Relaxed structures from a DFT study of these cases:
- bis(ethylcyclopentadienyl)ruthenium adsorbed on a full inhibitor layer of butanoic acid (bound by nPrCOOH → C4H7O2* + ½ H2; 6.3 per nm²) on bare Ru(0001)
- the reaction Ru(EtCp)2 → C14H17Ru* + H* (by C-H scission; Ru(EtCp)2 = bis(ethylcyclopentadienyl)ruthenium) at a full inhibitor layer of butanoic acid (bound by nPrCOOH → C4H7O2* + ½ H2; 6.3 per nm²) on bare Ru(0001)
- the reaction [C4H7O2]* + Ru(EtCp)2 → EtCp* + [C4H7O2]Ru(EtCp)* (Ru(EtCp)2 = bis(ethylcyclopentadienyl)ruthenium) at a full inhibitor layer of butanoic acid (bound by nPrCOOH → C4H7O2* + ½ H2; 6.3 per nm²) on bare Ru(0001)
- bis(ethylcyclopentadienyl)ruthenium adsorbed on a full inhibitor layer of butanoic acid (bound by nPrCOOH → C4H7O2* + ½ H2; 6.3 per nm²), less one molecule per cell, on bare Ru(0001)
- the reaction Ru(EtCp)2 → C14H17Ru* + H* (by C-H scission; Ru(EtCp)2 = bis(ethylcyclopentadienyl)ruthenium) at a full inhibitor layer of butanoic acid (bound by nPrCOOH → C4H7O2* + ½ H2; 6.3 per nm²), less one molecule per cell, on bare Ru(0001)
- the reaction [C4H7O2]* + Ru(EtCp)2 → EtCp* + [C4H7O2]Ru(EtCp)* (Ru(EtCp)2 = bis(ethylcyclopentadienyl)ruthenium) at a full inhibitor layer of butanoic acid (bound by nPrCOOH → C4H7O2* + ½ H2; 6.3 per nm²), less one molecule per cell, on bare Ru(0001)

They can include metastable forms and reference structures, such as a clean host or a free molecule. Learned potentials proposed many of the starting structures, and made any amorphous part.

A slab (C54H88O20Ru101), relaxed in r2SCAN+rVV10 with the first 50 atoms held:
263
Lattice="13.485 0 0 -6.7425 11.6784 0 0 0 32.5" pbc="T T F"
Ru 0 1.557 6
Ru 2.697 1.557 6
Ru 5.394 1.557 6
Ru 8.091 1.557 6
Ru 10.788 1.557 6
Ru -1.349 3.893 6
Ru 1.348 3.893 6
Ru 4.045 3.893 6
Ru 6.742 3.893 6
Ru 9.439 3.893 6
Ru -2.697 6.229 6
Ru 0 6.229 6
Ru 2.697 6.229 6
Ru 5.394 6.229 6
Ru 8.091 6.229 6
Ru -4.046 8.564 6
Ru -1.349 8.564 6
Ru 1.348 8.564 6
Ru 4.045 8.564 6
Ru 6.742 8.564 6
Ru -5.394 10.9 6
Ru -2.697 10.9 6
Ru 0 10.9 6
Ru 2.697 10.9 6
Ru 5.394 10.9 6
Ru 1.348 0.779 8.126
Ru 4.045 0.779 8.126
Ru 6.742 0.779 8.126
Ru 9.439 0.779 8.126
Ru 12.136 0.779 8.126
Ru 0 3.114 8.126
Ru 2.697 3.114 8.126
Ru 5.394 3.114 8.126
Ru 8.091 3.114 8.126
Ru 10.788 3.114 8.126
Ru -1.349 5.45 8.126
Ru 1.348 5.45 8.126
Ru 4.045 5.45 8.126
Ru 6.742 5.45 8.126
Ru 9.439 5.45 8.126
Ru -2.697 7.786 8.126
Ru 0 7.786 8.126
Ru 2.697 7.786 8.126
Ru 5.394 7.786 8.126
Ru 8.091 7.786 8.126
Ru -4.046 10.121 8.126
Ru -1.349 10.121 8.126
Ru 1.348 10.121 8.126
Ru 4.045 10.121 8.126
Ru 6.742 10.121 8.126
Ru 0.007 1.559 10.258
Ru 2.693 1.56 10.252
Ru 5.401 1.554 10.257
Ru 8.087 1.554 10.264
Ru 10.787 1.558 10.253
Ru -1.341 3.891 10.258
Ru 1.344 3.891 10.264
Ru 4.044 3.894 10.252
Ru 6.75 3.894 10.257
Ru 9.436 3.896 10.253
Ru -2.698 6.229 10.253
Ru 0.007 6.23 10.259
Ru 2.693 6.231 10.253
Ru 5.401 6.226 10.257
Ru 8.087 6.225 10.263
Ru -4.049 8.567 10.252
Ru -1.341 8.561 10.258
Ru 1.344 8.562 10.264
Ru 4.044 8.565 10.252
Ru 6.749 8.565 10.257
Ru -5.398 10.897 10.263
Ru -2.698 10.901 10.252
Ru 0.007 10.901 10.258
Ru 2.693 10.903 10.253
Ru 5.401 10.898 10.257
Ru 1.351 0.761 12.303
Ru 4.042 0.776 12.259
Ru 6.749 0.794 12.319
Ru 9.464 0.766 12.297
Ru 12.11 0.796 12.29
Ru 0.006 3.13 12.32
Ru 2.721 3.101 12.295
Ru 5.367 3.131 12.287
Ru 8.093 3.097 12.304
Ru 10.785 3.112 12.26
Ru 1.35 5.433 12.306
Ru 4.042 5.447 12.259
Ru 9.464 5.436 12.297
Ru -1.376 5.468 12.291
Ru 6.749 5.465 12.318
Ru -2.701 7.783 12.259
Ru 0.007 7.802 12.32
Ru 2.721 7.773 12.296
Ru 5.367 7.803 12.289
Ru 8.093 7.767 12.303
Ru -4.022 10.107 12.295
Ru -1.376 10.138 12.288
Ru 1.35 10.104 12.306
Ru 4.042 10.119 12.259
Ru 6.749 10.136 12.316
O 1.28 0.583 14.362
O 9.681 0.646 14.38
O 11.905 0.934 14.371
O 6.824 1.02 14.398
O 8.022 2.925 14.364
O 2.937 2.98 14.377
O 5.161 3.271 14.365
O 0.079 3.357 14.399
O 1.277 5.262 14.37
O 9.68 5.315 14.381
O -1.582 5.61 14.371
O 6.823 5.688 14.397
O 8.021 7.592 14.362
O 2.938 7.653 14.377
O 5.162 7.941 14.368
O 0.081 8.027 14.399
O 1.276 9.933 14.368
O -3.808 9.976 14.377
O -1.584 10.269 14.366
O 6.821 10.359 14.394
C 4.046 3.166 14.948
C -2.699 10.161 14.949
C 10.79 0.827 14.954
C 7.395 2.001 14.955
C 0.65 4.337 14.959
C -2.697 5.5 14.955
C 7.394 6.669 14.953
C 4.046 7.835 14.951
C 0.65 9.008 14.958
C -6.091 11.338 14.952
H 3.151 0.641 16.245
H 4.892 0.638 16.155
H 11.612 2.983 16.222
H 4.862 5.333 16.194
H -1.873 7.655 16.213
H 4.861 9.996 16.214
H 9.873 2.959 16.277
H 3.123 5.302 16.253
H -3.612 7.636 16.283
H 3.122 9.965 16.265
C 10.778 1.029 16.439
C 4.037 3.379 16.43
C -2.708 5.704 16.44
C 4.032 8.04 16.435
C -2.706 10.38 16.43
H -0.141 1.732 16.549
C 7.35 2.075 16.461
C 0.606 4.402 16.467
C 7.347 6.748 16.459
H 6.592 8.742 16.535
C 0.604 9.077 16.465
C -6.136 11.413 16.457
H 6.605 4.074 16.558
H -0.137 6.401 16.594
H -0.141 11.075 16.582
C 4.045 0.205 16.695
H 1.571 1.627 16.692
C 10.763 2.526 16.736
H 8.317 3.968 16.716
C 4.016 4.877 16.714
H 1.576 6.29 16.741
C -2.719 7.202 16.735
H 8.303 8.647 16.689
C 4.012 9.537 16.727
H 1.571 10.969 16.723
H 6.462 1.545 16.809
H 8.196 1.494 16.839
H 1.452 3.818 16.838
H -0.281 3.869 16.81
H 6.462 6.216 16.809
H 8.196 6.175 16.841
H -0.284 8.546 16.81
H 1.449 8.493 16.84
H -5.287 10.837 16.836
H 6.463 10.881 16.807
H 9.895 0.552 16.861
H 11.657 0.569 16.884
H 3.158 2.901 16.861
H 4.921 2.928 16.873
H -1.828 5.244 16.883
H 9.894 5.229 16.865
H 3.15 7.562 16.857
H 4.912 7.583 16.882
H -3.592 9.92 16.867
H -1.829 9.919 16.878
C 0.649 1.144 17.013
C 7.392 3.482 17.025
C 0.652 5.802 17.049
C 7.382 8.161 17.009
C 0.649 10.481 17.038
C 4.123 0.496 18.184
C 10.809 2.79 18.235
C 4.062 5.148 18.212
C -2.66 7.47 18.233
C 4.054 9.804 18.226
H 3.976 1.553 18.407
C 0.536 1.147 18.529
C 7.261 3.475 18.541
H 10.562 3.824 18.484
H 3.795 6.176 18.461
C 7.257 8.177 18.524
H -2.886 8.51 18.476
H 3.779 10.83 18.474
H 5.093 0.207 18.59
H 11.798 2.577 18.642
H 5.059 4.958 18.613
C 0.532 5.776 18.565
H -1.672 7.242 18.634
H 5.049 9.618 18.631
C 0.534 10.468 18.556
H 3.373 4.492 18.749
H -3.38 11.611 18.731
H 10.098 2.147 18.762
H 6.316 3.015 18.848
H -3.379 6.843 18.767
H 3.362 9.142 18.755
H -0.417 0.723 18.862
H 0.611 2.159 18.937
H -0.425 5.347 18.88
H 6.32 7.716 18.852
H 7.281 9.197 18.919
H -0.412 10.021 18.878
H 1.327 0.545 18.983
H 8.064 2.899 19.006
H 7.294 4.485 18.958
H 1.319 5.169 19.017
H 0.603 6.779 18.995
H 8.071 7.622 18.996
H 1.335 9.881 19.009
H 0.587 11.477 18.974
H 2.776 2.007 20.189
H -4.285 9.64 20.282
H 5.056 3.361 20.724
H -0.082 3.535 20.709
H -2.09 10.709 20.668
H -4.544 11.263 20.952
C 2.988 2.569 21.085
C -4.142 10.269 21.162
C 4.193 3.285 21.367
C -2.668 10.363 21.53
H 0.596 1.306 21.684
C -0.309 3.267 21.743
H -1.332 2.887 21.778
H -2.29 9.36 21.768
H -4.732 9.838 21.973
H 6.412 0.338 22.206
C 2.095 2.722 22.194
C 0.686 2.228 22.266
H -0.263 4.182 22.337
C 4.048 3.895 22.651
C -2.382 11.269 22.686
C 5.58 0.313 22.893
Ru 3.926 1.732 22.866
H 4.784 4.509 23.148
C 2.758 3.548 23.158
H 0.442 1.971 23.301
C -3.208 11.498 23.834
H -4.195 11.091 23.994
H 2.346 3.857 24.107
C 5.509 0.976 24.156
H 6.276 1.596 24.593
C 4.241 0.671 24.738
H 3.882 1.018 25.695

A slab (C54H88O20Ru101), relaxed in r2SCAN+rVV10 with the first 50 atoms held:
263
Lattice="13.485 0 0 -6.7425 11.6784 0 0 0 32.5" pbc="T T F"
Ru 0 1.557 6
Ru 2.697 1.557 6
Ru 5.394 1.557 6
Ru 8.091 1.557 6
Ru 10.788 1.557 6
Ru -1.349 3.893 6
Ru 1.348 3.893 6
Ru 4.045 3.893 6
Ru 6.742 3.893 6
Ru 9.439 3.893 6
Ru -2.697 6.229 6
Ru 0 6.229 6
Ru 2.697 6.229 6
Ru 5.394 6.229 6
Ru 8.091 6.229 6
Ru -4.046 8.564 6
Ru -1.349 8.564 6
Ru 1.348 8.564 6
Ru 4.045 8.564 6
Ru 6.742 8.564 6
Ru -5.394 10.9 6
Ru -2.697 10.9 6
Ru 0 10.9 6
Ru 2.697 10.9 6
Ru 5.394 10.9 6
Ru 1.348 0.779 8.126
Ru 4.045 0.779 8.126
Ru 6.742 0.779 8.126
Ru 9.439 0.779 8.126
Ru 12.136 0.779 8.126
Ru 0 3.114 8.126
Ru 2.697 3.114 8.126
Ru 5.394 3.114 8.126
Ru 8.091 3.114 8.126
Ru 10.788 3.114 8.126
Ru -1.349 5.45 8.126
Ru 1.348 5.45 8.126
Ru 4.045 5.45 8.126
Ru 6.742 5.45 8.126
Ru 9.439 5.45 8.126
Ru -2.697 7.786 8.126
Ru 0 7.786 8.126
Ru 2.697 7.786 8.126
Ru 5.394 7.786 8.126
Ru 8.091 7.786 8.126
Ru -4.046 10.121 8.126
Ru -1.349 10.121 8.126
Ru 1.348 10.121 8.126
Ru 4.045 10.121 8.126
Ru 6.742 10.121 8.126
Ru 0.006 1.559 10.258
Ru 2.694 1.561 10.251
Ru 5.401 1.555 10.258
Ru 8.087 1.555 10.264
Ru 10.786 1.558 10.253
Ru -1.341 3.891 10.258
Ru 1.344 3.891 10.264
Ru 4.044 3.894 10.252
Ru 6.75 3.894 10.258
Ru 9.436 3.896 10.253
Ru -2.698 6.229 10.253
Ru 0.007 6.23 10.259
Ru 2.693 6.232 10.253
Ru 5.401 6.226 10.258
Ru 8.087 6.225 10.263
Ru -4.049 8.567 10.251
Ru -1.341 8.561 10.257
Ru 1.344 8.562 10.264
Ru 4.044 8.565 10.252
Ru 6.749 8.565 10.256
Ru -5.399 10.897 10.261
Ru -2.698 10.901 10.251
Ru 0.007 10.902 10.258
Ru 2.693 10.903 10.253
Ru 5.401 10.898 10.257
Ru 1.351 0.76 12.3
Ru 4.042 0.776 12.259
Ru 6.749 0.795 12.32
Ru 9.464 0.766 12.298
Ru 12.109 0.796 12.29
Ru 0.006 3.131 12.32
Ru 2.72 3.101 12.296
Ru 5.366 3.132 12.288
Ru 8.093 3.098 12.306
Ru 10.785 3.112 12.26
Ru 1.35 5.433 12.306
Ru 4.042 5.448 12.259
Ru 9.464 5.437 12.299
Ru -1.376 5.468 12.291
Ru 6.748 5.465 12.319
Ru -2.701 7.783 12.259
Ru 0.007 7.802 12.32
Ru 2.721 7.773 12.297
Ru 5.367 7.803 12.288
Ru 8.092 7.767 12.301
Ru -4.022 10.107 12.293
Ru -1.376 10.138 12.287
Ru 1.35 10.105 12.305
Ru 4.042 10.119 12.259
Ru 6.749 10.136 12.316
O 1.283 0.581 14.355
O 9.68 0.647 14.381
O 11.904 0.933 14.371
O 6.822 1.023 14.399
O 8.019 2.929 14.368
O 2.936 2.979 14.379
O 5.16 3.273 14.366
O 0.08 3.359 14.399
O 1.278 5.264 14.368
O 9.68 5.319 14.384
O -1.581 5.611 14.372
O 6.821 5.692 14.4
O 8.022 7.594 14.358
O 2.938 7.656 14.379
O 5.162 7.946 14.367
O 0.082 8.028 14.399
O 1.278 9.934 14.366
O -3.807 9.973 14.375
O -1.583 10.267 14.363
O 6.822 10.358 14.394
C -2.698 10.159 14.947
C -6.087 11.337 14.948
C 10.789 0.827 14.955
C 7.393 2.004 14.958
C 4.045 3.166 14.95
C 0.651 4.339 14.958
C -2.695 5.502 14.957
C 7.394 6.674 14.953
C 4.048 7.839 14.952
C 0.652 9.009 14.957
H 4.872 0.645 16.135
H 11.61 2.983 16.221
H 4.88 5.327 16.185
H -1.87 7.656 16.202
H 4.872 9.995 16.206
H 3.134 0.634 16.258
H 9.871 2.958 16.288
H 3.14 5.312 16.26
H -3.608 7.636 16.309
H 3.133 9.972 16.29
C 10.778 1.028 16.44
C 4.039 3.381 16.432
C -2.702 5.704 16.443
C 4.039 8.042 16.436
C -2.705 10.379 16.427
H -0.157 1.733 16.534
C 7.345 2.074 16.465
C 0.61 4.405 16.466
C 7.354 6.76 16.459
C 0.608 9.079 16.464
C -6.129 11.423 16.453
H 1.559 1.653 16.627
H 6.604 4.075 16.583
H -0.132 6.404 16.6
H 6.587 8.75 16.561
H 8.303 8.667 16.625
H -0.141 11.076 16.586
C 4.039 0.204 16.69
C 10.764 2.524 16.74
H 8.316 3.964 16.73
C 4.033 4.88 16.714
H 1.582 6.292 16.732
C -2.706 7.201 16.741
C 4.03 9.538 16.734
H 1.573 10.973 16.709
H 6.456 1.544 16.808
H 8.189 1.49 16.84
H 1.458 3.821 16.835
H -0.276 3.872 16.812
H 6.47 6.233 16.819
H 8.205 6.186 16.837
H -0.279 8.549 16.81
H 1.454 8.495 16.837
H -5.277 10.855 16.835
H 6.473 10.894 16.811
H 9.895 0.551 16.864
H 11.658 0.568 16.883
H 3.157 2.91 16.866
H 4.92 2.923 16.874
H -1.821 5.24 16.881
H 9.901 5.231 16.871
H 3.157 7.568 16.862
H 4.919 7.58 16.877
H -3.587 9.916 16.867
H -1.824 9.924 16.874
C 0.654 1.163 16.986
C 7.391 3.478 17.04
C 0.661 5.805 17.048
C 7.404 8.178 16.998
C 0.656 10.484 17.035
C 4.149 0.492 18.178
C 10.821 2.783 18.239
C 4.096 5.155 18.21
C -2.616 7.47 18.238
C 4.101 9.799 18.232
H 3.951 1.535 18.423
H 5.149 0.256 18.542
C 0.583 1.195 18.502
H 10.586 3.818 18.493
H 3.863 6.192 18.456
C 7.357 8.205 18.518
H -2.873 8.5 18.49
H 3.855 10.831 18.487
H 11.811 2.559 18.639
C 7.271 3.46 18.557
H 5.088 4.934 18.605
C 0.553 5.778 18.565
H -1.611 7.275 18.613
H 5.099 9.587 18.619
C 0.557 10.47 18.554
H -3.3 11.561 18.748
H 10.108 2.145 18.768
H 3.387 4.525 18.752
H -3.299 6.818 18.791
H 3.403 9.152 18.77
H -0.336 0.725 18.87
H 0.606 2.218 18.885
H 6.322 3.015 18.875
H -0.405 5.356 18.887
H 8.189 7.644 18.947
H 6.434 7.757 18.897
H 7.415 9.227 18.906
H -0.384 10.02 18.885
H 1.421 0.655 18.951
H 8.068 2.867 19.011
H 7.327 4.467 18.98
H 1.339 5.164 19.011
H 0.635 6.779 18.997
H 1.364 9.886 18.998
H 0.61 11.479 18.973
H 2.714 2.494 20.016
H -1.817 11.213 20.615
H -0.183 3.559 20.721
H -4.511 10.583 20.736
C 2.89 2.78 21.042
H 4.933 3.703 20.978
H 0.579 1.214 21.272
H -3.297 8.446 21.254
H 8.44 8.228 21.405
H -1.436 2.652 21.578
C 4.064 3.417 21.552
C -0.435 3.079 21.669
C -2.001 11.359 21.668
C -4.18 8.745 21.823
C -4.368 10.264 21.774
C 0.596 2.005 22.026
C 1.977 2.567 22.125
H -5.278 10.542 22.313
H 6.629 0.654 22.379
H -0.464 3.859 22.433
C -3.201 10.99 22.359
Ru 3.822 1.47 22.513
C 5.645 0.268 22.603
H -4.043 8.406 22.852
H 0.328 1.537 22.978
C 3.882 3.608 22.955
C 2.599 3.087 23.306
H 4.593 4.058 23.631
C -3.02 11.35 23.733
C 5.014 0.264 23.884
H 2.167 3.076 24.296
H -3.747 11.205 24.519
H 5.436 0.646 24.801

A slab (C50H81O18Ru101), relaxed in r2SCAN+rVV10 with the first 50 atoms held:
250
Lattice="13.485 0 0 -6.7425 11.6784 0 0 0 32.5" pbc="T T F"
Ru 0 1.557 6
Ru 2.697 1.557 6
Ru 5.394 1.557 6
Ru 8.091 1.557 6
Ru 10.788 1.557 6
Ru -1.349 3.893 6
Ru 1.348 3.893 6
Ru 4.045 3.893 6
Ru 6.742 3.893 6
Ru 9.439 3.893 6
Ru -2.697 6.229 6
Ru 0 6.229 6
Ru 2.697 6.229 6
Ru 5.394 6.229 6
Ru 8.091 6.229 6
Ru -4.046 8.564 6
Ru -1.349 8.564 6
Ru 1.348 8.564 6
Ru 4.045 8.564 6
Ru 6.742 8.564 6
Ru -5.394 10.9 6
Ru -2.697 10.9 6
Ru 0 10.9 6
Ru 2.697 10.9 6
Ru 5.394 10.9 6
Ru 1.348 0.779 8.126
Ru 4.045 0.779 8.126
Ru 6.742 0.779 8.126
Ru 9.439 0.779 8.126
Ru 12.136 0.779 8.126
Ru 0 3.114 8.126
Ru 2.697 3.114 8.126
Ru 5.394 3.114 8.126
Ru 8.091 3.114 8.126
Ru 10.788 3.114 8.126
Ru -1.349 5.45 8.126
Ru 1.348 5.45 8.126
Ru 4.045 5.45 8.126
Ru 6.742 5.45 8.126
Ru 9.439 5.45 8.126
Ru -2.697 7.786 8.126
Ru 0 7.786 8.126
Ru 2.697 7.786 8.126
Ru 5.394 7.786 8.126
Ru 8.091 7.786 8.126
Ru -4.046 10.121 8.126
Ru -1.349 10.121 8.126
Ru 1.348 10.121 8.126
Ru 4.045 10.121 8.126
Ru 6.742 10.121 8.126
Ru 0.004 1.554 10.24
Ru 8.085 1.555 10.248
Ru 9.439 3.896 10.248
Ru 4.041 8.567 10.244
Ru 2.695 1.561 10.253
Ru 5.402 1.552 10.259
Ru 10.787 1.557 10.251
Ru -1.344 3.889 10.255
Ru 1.348 3.889 10.259
Ru 4.048 3.89 10.255
Ru 6.749 3.894 10.256
Ru -2.698 6.229 10.254
Ru 0.008 6.228 10.259
Ru 2.693 6.23 10.254
Ru 5.4 6.227 10.257
Ru 8.087 6.226 10.263
Ru -4.049 8.567 10.252
Ru -1.34 8.565 10.262
Ru 1.346 8.565 10.272
Ru 6.747 8.568 10.263
Ru -5.401 10.896 10.264
Ru -2.698 10.9 10.258
Ru 0.009 10.898 10.27
Ru 2.693 10.899 10.259
Ru 5.397 10.893 10.257
Ru 1.34 0.768 12.3
Ru 4.044 0.777 12.263
Ru 6.766 0.79 12.324
Ru 9.484 0.771 12.269
Ru 12.081 0.786 12.267
Ru -0.006 3.11 12.301
Ru 2.73 3.102 12.303
Ru 5.385 3.123 12.295
Ru 8.113 3.091 12.295
Ru 10.793 3.072 12.267
Ru 1.347 5.426 12.31
Ru 4.045 5.448 12.258
Ru 9.467 5.436 12.299
Ru -1.375 5.46 12.29
Ru 6.753 5.466 12.317
Ru -2.7 7.785 12.262
Ru 0.003 7.798 12.316
Ru 2.722 7.772 12.304
Ru 5.362 7.809 12.293
Ru 8.092 7.772 12.301
Ru -4.034 10.113 12.297
Ru -1.385 10.14 12.307
Ru 1.355 10.11 12.338
Ru 4.037 10.165 12.278
Ru 6.728 10.153 12.325
O 0.089 3.294 14.345
O 1.204 0.661 14.364
O 6.996 0.959 14.405
O 8.199 2.86 14.352
O 2.991 3.054 14.393
O 5.223 3.274 14.375
O 1.253 5.219 14.381
O 9.682 5.344 14.383
O -1.572 5.54 14.369
O 6.855 5.687 14.39
O 2.935 7.606 14.383
O 8.015 7.616 14.357
O 5.158 7.897 14.377
O 0.05 7.993 14.381
O 1.24 9.903 14.427
O -3.875 10.064 14.373
O -1.642 10.296 14.396
O 6.667 10.489 14.416
C 7.702 1.861 14.942
C 4.099 3.318 14.945
C 0.659 4.256 14.936
C 7.403 6.682 14.946
C -2.687 5.464 14.957
C 4.044 7.785 14.96
C 0.615 8.955 14.98
C -2.775 10.262 14.959
C -6.259 11.486 14.959
H -0.886 1.85 15.82
H 4.944 0.759 16.08
H 3.147 9.942 16.106
H 11.569 0.487 16.203
H 3.197 0.904 16.2
H -1.883 7.609 16.182
H 4.888 9.954 16.178
H 3.636 4.822 16.297
C 0.202 0.098 16.412
H 8.745 0.824 16.412
C 8.061 1.68 16.392
C 4.049 3.806 16.369
C 0.623 4.193 16.439
H 6.104 4.33 16.442
C -2.679 5.645 16.447
C 7.335 6.761 16.449
H -3.614 7.573 16.352
C 4.024 8.016 16.443
C -2.82 10.573 16.426
C 12.466 1.026 16.526
H 6.603 8.761 16.549
C 0.542 8.919 16.488
C 4.069 0.406 16.638
H 9.718 2.999 16.639
H 1.323 3.401 16.729
H -0.361 3.818 16.725
H 1.871 5.899 16.739
C -2.693 7.144 16.749
H 8.318 8.658 16.703
C 4 9.534 16.655
H -0.088 10.947 16.724
H 1.073 0.607 16.833
H 8.168 3.783 16.793
H 8.155 6.151 16.848
H 6.421 6.261 16.766
H 1.355 8.271 16.825
H -0.373 8.393 16.758
H -3.768 10.229 16.844
H 7.17 1.351 16.933
H 3.302 3.224 16.913
H -1.782 5.193 16.869
H 9.934 5.162 16.885
H 0.174 6.23 16.854
H 3.143 7.548 16.881
H 4.91 7.585 16.906
H -2.005 10.051 16.93
C 7.393 8.17 17.014
H 6.776 10.848 16.963
C 8.715 2.875 17.057
C 5.379 3.839 17.091
C 0.936 5.5 17.136
H 1.593 10.689 17.075
H 5.743 2.819 17.23
C 0.606 10.253 17.203
C 12.291 1.562 17.94
H 11.454 2.261 17.993
C 4.205 0.717 18.121
C 3.938 9.912 18.126
C -2.558 7.41 18.241
H 4.111 1.782 18.334
H -0.298 2.088 18.274
H 4.854 5.54 18.334
H 3.745 10.98 18.253
C 5.269 4.533 18.441
H 5.182 0.397 18.493
C 7.265 8.163 18.53
H -2.732 8.46 18.486
C 8.774 2.703 18.568
C 1.008 5.347 18.647
H -1.562 7.138 18.602
H 3.138 9.371 18.637
H 4.874 9.679 18.637
H 3.449 0.194 18.711
H 12.11 0.763 18.662
C 0.304 10.106 18.688
H 9.297 1.783 18.844
H -3.282 6.816 18.806
H 6.325 7.7 18.848
H 6.242 4.624 18.93
H 1.809 4.657 18.934
H 7.292 9.172 18.945
H -0.724 9.775 18.857
H 7.766 2.646 18.991
H 8.076 7.597 18.994
H 9.292 3.535 19.053
H 4.608 3.985 19.119
H 0.074 4.946 19.052
H 1.202 6.303 19.141
H -5.555 11.264 19.114
H 0.958 9.363 19.153
H 0.447 11.049 19.222
H 2.215 1.981 19.8
C 1.029 0.098 20.051
C 1.572 1.367 20.414
H -1.846 11.042 20.604
H 5.986 1.482 20.849
H 4.415 2.271 20.958
H -3.388 8.9 21.128
C -6.522 11.321 21.136
H 6.414 10.392 21.175
C 5.343 2.079 21.499
C -2.403 10.875 21.512
C 1.112 1.707 21.724
H 5.847 3.031 21.676
C -3.219 9.736 21.79
Ru -4.463 11.526 21.81
H 2.378 3.358 22.108
H 0.672 3.746 22.096
C 0.275 0.631 22.167
C 1.397 2.994 22.431
C 4.294 0.078 22.641
C 5.052 1.358 22.81
H -0.227 0.572 23.12
C -3.776 9.904 23.094
H 5.997 1.145 23.325
H 4.485 2.015 23.477
H -4.44 9.217 23.595
C -3.301 11.146 23.615
C 1.355 2.896 23.95
H 2.055 2.137 24.304
H 0.359 2.62 24.303
H 1.614 3.85 24.41
H -3.537 11.557 24.586
